Relaxed crystal structures

MnTeO3 (Pnma), relaxed in r2SCAN+U+rVV10:
{"group": "Pnma", "cell": {"a": 6.133, "b": 7.742, "c": 5.441}, "sites": [["Mn", "4a", 0, 0, 0], ["Te", "4c", 0.0088, 0.25, 0.4858], ["O", "4c", 0.4392, 0.25, 0.6747], ["O", "8d", 0.178, 0.5702, 0.6354]]}

NaMnO2 (Pmmn), relaxed in PBE+U:
{"group": "Pmmn", "origin": 2, "cell": {"a": 2.901, "b": 4.904, "c": 6.389}, "sites": [["Mn", "2a", 0.25, 0.25, 0.6236], ["Na", "2a", 0.25, 0.25, 0.1229], ["O", "2b", 0.25, 0.75, 0.1729], ["O", "2b", 0.25, 0.75, 0.5828]]}

SrMn2O4 (Ama2), relaxed in PBE+U:
{"group": "Ama2", "cell": {"a": 9.925, "b": 10.455, "c": 3.333}, "sites": [["Sr", "4b", 0.25, 0.4048, 0.04], ["Mn", "8c", 0.0692, 0.1444, 0.0515], ["O", "4b", 0.25, 0.0765, 0.0327], ["O", "8c", 0.1024, 0.2689, 0.592], ["O", "4a", 0, 0, 0.3792]]}
